Relaxed crystal structures

Y3Zr2N4 (P-3m1), relaxed in r2SCAN+rVV10:
{"group": "P-3m1", "cell": {"a": 3.352, "c": 13.969}, "sites": [["Y", "1a", 0, 0, 0], ["Y", "2d", "1/3", "2/3", 0.386], ["Zr", "2d", "1/3", "2/3", 0.8037], ["N", "2c", 0, 0, 0.2848], ["N", "2d", "1/3", "2/3", 0.1033]]}

Mn2AlB2 (Cmmm), relaxed in r2SCAN+rVV10:
{"group": "Cmmm", "cell": {"a": 2.96, "b": 11.058, "c": 2.905}, "sites": [["Mn", "4i", 0, 0.1442, 0], ["Al", "2c", 0.5, 0, 0.5], ["B", "4j", 0, 0.2926, 0.5]]}

Mn2AlB2 (Cmmm), relaxed in rev-vdW-DF2:
{"group": "Cmmm", "cell": {"a": 2.881, "b": 11.071, "c": 2.823}, "sites": [["Mn", "4i", 0, 0.1449, 0], ["Al", "2c", 0.5, 0, 0.5], ["B", "4j", 0, 0.2942, 0.5]]}

Sr2Cu3O5 (Cmmm), relaxed in r2SCAN+rVV10:
{"group": "Cmmm", "cell": {"a": 3.906, "b": 19.306, "c": 3.441}, "sites": [["Sr", "4i", 0, 0.1016, 0], ["Cu", "2c", 0.5, 0, 0.5], ["Cu", "4j", 0, 0.3009, 0.5], ["O", "2d", 0, 0, 0.5], ["O", "4j", 0, 0.203, 0.5], ["O", "4j", 0, 0.3998, 0.5]]}

Dy3FeGe3 (C2/m), relaxed in r2SCAN+rVV10:
{"group": "C2/m", "cell": {"a": 10.63, "b": 4.208, "c": 13.777, "beta": 110.57}, "sites": [["Dy", "4i", 0.0249, 0, 0.3792], ["Dy", "4i", 0.0975, 0, 0.9205], ["Dy", "4i", 0.2463, 0, 0.2276], ["Fe", "4i", 0.2576, 0, 0.5913], ["Ge", "4i", 0.3594, 0, 0.4538], ["Ge", "4i", 0.3744, 0, 0.9247], ["Ge", "4i", 0.4553, 0, 0.761]]}

CoBe3 (I4/mmm), relaxed in r2SCAN+rVV10:
{"group": "I4/mmm", "cell": {"a": 3.083, "c": 6.976}, "sites": [["Co", "2a", 0, 0, 0], ["Be", "2b", 0, 0, 0.5], ["Be", "4d", 0, 0.5, 0.25]]}

CoBe3 (Fm-3m), relaxed in r2SCAN+rVV10:
{"group": "Fm-3m", "cell": {"a": 5.074}, "sites": [["Co", "4a", 0, 0, 0], ["Be", "4b", 0.5, 0.5, 0.5], ["Be", "8c", 0.25, 0.25, 0.25]]}

Ni2CrS4 (Imma), relaxed in r2SCAN+rVV10:
{"group": "Imma", "cell": {"a": 6.708, "b": 6.829, "c": 9.585}, "sites": [["Ni", "4a", 0, 0, 0], ["Ni", "4e", 0, 0.25, 0.6259], ["Cr", "4c", 0.25, 0.25, 0.25], ["S", "8h", 0, 0.0093, 0.2406], ["S", "8i", 0.2353, 0.25, 0.004]]}
